Relaxed structures from a DFT study of Al(CH3)F2 adsorbed on Mo(110)

They can include metastable forms and reference structures, such as a clean host or a free molecule. Learned potentials proposed many of the starting structures, and made any amorphous part.

A slab (AlCF2H3Mo64), relaxed in rev-vdW-DF2 with the first 32 atoms held:
71
Lattice="10.9074 0 0 -3.6358 10.2836 0 0 0 25" pbc="T T F"
Mo 0 0 6
Mo 2.727 0 6
Mo 5.454 0 6
Mo 8.181 0 6
Mo -0.909 2.571 6
Mo 1.818 2.571 6
Mo 4.545 2.571 6
Mo 7.272 2.571 6
Mo -1.818 5.142 6
Mo 0.909 5.142 6
Mo 3.636 5.142 6
Mo 6.363 5.142 6
Mo -2.727 7.713 6
Mo 0 7.713 6
Mo 2.727 7.713 6
Mo 5.454 7.713 6
Mo 0.909 1.285 8.226
Mo 3.636 1.285 8.226
Mo 6.363 1.285 8.226
Mo 9.089 1.285 8.226
Mo 0 3.856 8.226
Mo 2.727 3.856 8.226
Mo 5.454 3.856 8.226
Mo 8.181 3.856 8.226
Mo -0.909 6.427 8.226
Mo 1.818 6.427 8.226
Mo 4.545 6.427 8.226
Mo 7.272 6.427 8.226
Mo -1.818 8.998 8.226
Mo 0.909 8.998 8.226
Mo 3.636 8.998 8.226
Mo 6.363 8.998 8.226
Mo 7.256 2.558 10.429
Mo 0.009 7.729 10.431
Mo 2.726 0.007 10.463
Mo 5.454 0.002 10.456
Mo -0.898 2.565 10.483
Mo 1.818 2.584 10.463
Mo 4.541 2.574 10.459
Mo -1.809 5.133 10.458
Mo 0.912 5.14 10.47
Mo 3.637 5.143 10.468
Mo 6.359 5.147 10.461
Mo 2.727 7.71 10.47
Mo 5.46 7.696 10.465
Mo 8.171 7.711 10.464
Mo -3.635 10.282 10.47
Mo 4.553 10.279 10.476
Mo 0.914 1.232 12.635
Mo 3.622 1.274 12.604
Mo 6.364 1.285 12.594
Mo 9.048 1.309 12.625
Mo 8.139 3.832 12.557
Mo 2.737 3.85 12.601
Mo 5.444 3.865 12.604
Mo 1.829 6.427 12.607
Mo 4.56 6.438 12.605
Mo -0.903 6.456 12.566
Mo -1.77 8.961 12.601
Mo 0.908 8.987 12.598
Mo 3.612 9.011 12.596
Mo 6.409 9.003 12.645
Mo 0.038 3.841 12.693
Mo 7.287 6.442 12.655
C 10.29 0.467 14.34
H 0.349 0.885 14.745
Al -1.647 4.986 14.783
H 6.598 9.715 14.776
H 9.498 1.046 14.883
F -0.233 3.934 14.962
F 8.719 5.419 16.295

A slab (AlCF2H3Mo64), relaxed in rev-vdW-DF2 with the first 32 atoms held:
71
Lattice="10.9074 0 0 -3.6358 10.2836 0 0 0 25" pbc="T T F"
Mo 0 0 6
Mo 2.727 0 6
Mo 5.454 0 6
Mo 8.181 0 6
Mo -0.909 2.571 6
Mo 1.818 2.571 6
Mo 4.545 2.571 6
Mo 7.272 2.571 6
Mo -1.818 5.142 6
Mo 0.909 5.142 6
Mo 3.636 5.142 6
Mo 6.363 5.142 6
Mo -2.727 7.713 6
Mo 0 7.713 6
Mo 2.727 7.713 6
Mo 5.454 7.713 6
Mo 0.909 1.285 8.226
Mo 3.636 1.285 8.226
Mo 6.363 1.285 8.226
Mo 9.089 1.285 8.226
Mo 0 3.856 8.226
Mo 2.727 3.856 8.226
Mo 5.454 3.856 8.226
Mo 8.181 3.856 8.226
Mo -0.909 6.427 8.226
Mo 1.818 6.427 8.226
Mo 4.545 6.427 8.226
Mo 7.272 6.427 8.226
Mo -1.818 8.998 8.226
Mo 0.909 8.998 8.226
Mo 3.636 8.998 8.226
Mo 6.363 8.998 8.226
Mo 0.002 -0.001 10.459
Mo 2.74 0.003 10.453
Mo 5.453 0.001 10.459
Mo -0.907 2.57 10.467
Mo 1.821 2.57 10.457
Mo 4.546 2.576 10.459
Mo 7.271 2.571 10.469
Mo 0.897 5.149 10.476
Mo 3.635 5.143 10.454
Mo 6.358 5.139 10.459
Mo 9.088 5.142 10.459
Mo -0.008 7.718 10.474
Mo 2.717 7.721 10.476
Mo 5.455 7.711 10.457
Mo 8.182 7.699 10.453
Mo 4.546 10.282 10.467
Mo 0.91 1.275 12.601
Mo 3.634 1.287 12.59
Mo 6.375 1.297 12.595
Mo 9.091 1.285 12.604
Mo -0.003 3.828 12.583
Mo 2.731 3.843 12.603
Mo 8.174 3.841 12.595
Mo 5.44 3.866 12.597
Mo 1.857 6.399 12.558
Mo 4.559 6.428 12.603
Mo 7.27 6.429 12.59
Mo -1.813 8.995 12.588
Mo 3.661 9.01 12.583
Mo 6.373 9.001 12.601
Mo -0.94 6.425 12.698
Mo 0.901 9.028 12.698
F -0.55 6.418 14.888
F 1.039 8.66 14.888
Al -0.681 8.195 15.018
H -2.563 8.452 16.734
C -1.518 8.79 16.676
H -1.51 9.887 16.75
H -0.974 8.38 17.542

A slab (AlCF2H3Mo64), relaxed in rev-vdW-DF2 with the first 32 atoms held:
71
Lattice="10.9074 0 0 -3.6358 10.2836 0 0 0 25" pbc="T T F"
Mo 0 0 6
Mo 2.727 0 6
Mo 5.454 0 6
Mo 8.181 0 6
Mo -0.909 2.571 6
Mo 1.818 2.571 6
Mo 4.545 2.571 6
Mo 7.272 2.571 6
Mo -1.818 5.142 6
Mo 0.909 5.142 6
Mo 3.636 5.142 6
Mo 6.363 5.142 6
Mo -2.727 7.713 6
Mo 0 7.713 6
Mo 2.727 7.713 6
Mo 5.454 7.713 6
Mo 0.909 1.285 8.226
Mo 3.636 1.285 8.226
Mo 6.363 1.285 8.226
Mo 9.089 1.285 8.226
Mo 0 3.856 8.226
Mo 2.727 3.856 8.226
Mo 5.454 3.856 8.226
Mo 8.181 3.856 8.226
Mo -0.909 6.427 8.226
Mo 1.818 6.427 8.226
Mo 4.545 6.427 8.226
Mo 7.272 6.427 8.226
Mo -1.818 8.998 8.226
Mo 0.909 8.998 8.226
Mo 3.636 8.998 8.226
Mo 6.363 8.998 8.226
Mo 1.813 2.58 10.448
Mo 3.616 5.119 10.424
Mo 0.006 0.01 10.457
Mo 2.723 0.005 10.475
Mo -0.904 2.575 10.464
Mo 4.547 2.57 10.469
Mo 7.27 2.574 10.457
Mo 0.908 5.143 10.456
Mo 6.362 5.144 10.473
Mo 9.079 5.154 10.468
Mo 0.006 7.71 10.454
Mo 2.724 7.712 10.457
Mo 5.461 7.712 10.454
Mo 8.171 7.717 10.488
Mo 1.824 10.278 10.465
Mo 4.544 10.274 10.466
Mo 4.506 6.402 12.544
Mo 0.874 1.275 12.634
Mo 3.648 1.289 12.593
Mo 6.367 1.287 12.607
Mo 9.021 1.342 12.594
Mo 0.006 3.828 12.602
Mo 2.718 3.856 12.585
Mo 5.453 3.863 12.618
Mo 8.175 3.859 12.602
Mo -0.891 6.435 12.598
Mo 1.811 6.439 12.609
Mo -1.766 8.985 12.618
Mo 0.925 9.005 12.597
Mo 3.667 8.999 12.648
Mo 6.361 9.08 12.636
Mo 7.331 6.397 12.705
C -2.976 9.877 14.322
H 0.726 0.642 14.737
H 6.915 9.522 14.689
Al 5.432 7.287 14.802
F 7.103 6.702 14.939
H -2.25 9.288 14.931
F 4.966 7.807 16.314

A slab (AlCF2H3Mo64), relaxed in rev-vdW-DF2 with the first 32 atoms held:
71
Lattice="10.9074 0 0 -3.6358 10.2836 0 0 0 25" pbc="T T F"
Mo 0 0 6
Mo 2.727 0 6
Mo 5.454 0 6
Mo 8.181 0 6
Mo -0.909 2.571 6
Mo 1.818 2.571 6
Mo 4.545 2.571 6
Mo 7.272 2.571 6
Mo -1.818 5.142 6
Mo 0.909 5.142 6
Mo 3.636 5.142 6
Mo 6.363 5.142 6
Mo -2.727 7.713 6
Mo 0 7.713 6
Mo 2.727 7.713 6
Mo 5.454 7.713 6
Mo 0.909 1.285 8.226
Mo 3.636 1.285 8.226
Mo 6.363 1.285 8.226
Mo 9.089 1.285 8.226
Mo 0 3.856 8.226
Mo 2.727 3.856 8.226
Mo 5.454 3.856 8.226
Mo 8.181 3.856 8.226
Mo -0.909 6.427 8.226
Mo 1.818 6.427 8.226
Mo 4.545 6.427 8.226
Mo 7.272 6.427 8.226
Mo -1.818 8.998 8.226
Mo 0.909 8.998 8.226
Mo 3.636 8.998 8.226
Mo 6.363 8.998 8.226
Mo 1.805 2.557 10.431
Mo 5.46 7.731 10.431
Mo 2.729 0 10.47
Mo 5.454 -0.001 10.468
Mo 8.177 0.002 10.459
Mo 4.548 2.569 10.47
Mo 7.26 2.566 10.463
Mo 9.992 2.57 10.463
Mo -1.816 5.142 10.47
Mo 3.647 5.137 10.458
Mo 6.372 5.134 10.483
Mo 0.907 5.151 10.464
Mo -2.72 7.707 10.476
Mo 0.018 7.713 10.465
Mo 2.721 7.715 10.46
Mo 7.27 10.282 10.457
Mo 0.919 1.29 12.597
Mo 3.642 1.275 12.607
Mo 6.373 1.276 12.601
Mo 9.096 1.303 12.604
Mo 0.053 3.824 12.601
Mo 2.703 3.843 12.567
Mo 8.235 3.869 12.634
Mo -0.898 6.384 12.644
Mo 4.552 6.473 12.559
Mo 7.237 6.458 12.625
Mo -1.836 9.016 12.597
Mo 0.904 8.981 12.605
Mo 3.625 9.003 12.603
Mo 6.363 8.997 12.595
Mo 5.482 3.826 12.69
Mo 1.81 6.409 12.653
C 8.449 5.571 14.339
H 8.381 4.521 14.747
Al 3.859 5 14.783
H -1.5 5.972 14.774
H 7.64 6.124 14.883
F 5.332 4.031 14.962
F 3.274 5.377 16.294

A slab (AlCF2H3Mo64), relaxed in rev-vdW-DF2 with the first 32 atoms held:
71
Lattice="10.9074 0 0 -3.6358 10.2836 0 0 0 25" pbc="T T F"
Mo 0 0 6
Mo 2.727 0 6
Mo 5.454 0 6
Mo 8.181 0 6
Mo -0.909 2.571 6
Mo 1.818 2.571 6
Mo 4.545 2.571 6
Mo 7.272 2.571 6
Mo -1.818 5.142 6
Mo 0.909 5.142 6
Mo 3.636 5.142 6
Mo 6.363 5.142 6
Mo -2.727 7.713 6
Mo 0 7.713 6
Mo 2.727 7.713 6
Mo 5.454 7.713 6
Mo 0.909 1.285 8.226
Mo 3.636 1.285 8.226
Mo 6.363 1.285 8.226
Mo 9.089 1.285 8.226
Mo 0 3.856 8.226
Mo 2.727 3.856 8.226
Mo 5.454 3.856 8.226
Mo 8.181 3.856 8.226
Mo -0.909 6.427 8.226
Mo 1.818 6.427 8.226
Mo 4.545 6.427 8.226
Mo 7.272 6.427 8.226
Mo -1.818 8.998 8.226
Mo 0.909 8.998 8.226
Mo 3.636 8.998 8.226
Mo 6.363 8.998 8.226
Mo 2.726 0.001 10.454
Mo 5.448 -0.001 10.456
Mo 8.176 0 10.458
Mo 10.895 0.009 10.479
Mo 1.807 2.578 10.476
Mo 4.546 2.568 10.459
Mo 7.273 2.558 10.456
Mo 9.993 2.579 10.472
Mo -1.804 5.144 10.454
Mo 0.91 5.144 10.459
Mo 3.638 5.14 10.467
Mo 6.366 5.141 10.459
Mo -2.725 7.711 10.456
Mo 0 7.717 10.459
Mo 2.726 7.713 10.468
Mo 5.457 7.71 10.467
Mo 0.942 1.262 12.562
Mo 3.649 1.286 12.603
Mo 6.36 1.281 12.602
Mo 8.174 3.838 12.588
Mo 2.751 3.87 12.587
Mo 5.455 3.857 12.6
Mo -0.914 6.432 12.587
Mo 1.834 6.441 12.594
Mo 4.547 6.424 12.602
Mo 7.275 6.408 12.604
Mo -1.803 8.985 12.601
Mo 0.892 9.009 12.598
Mo 3.625 8.986 12.585
Mo 6.374 8.964 12.579
Mo 9.052 1.299 12.731
Mo 0.007 3.884 12.685
H 5.606 10.207 14.667
Al 9.354 2.9 14.925
F 0.101 3.555 14.885
C 9.612 0.862 15.141
H 10.66 0.697 15.436
H 8.988 0.895 16.057
F 8.584 3.487 16.287
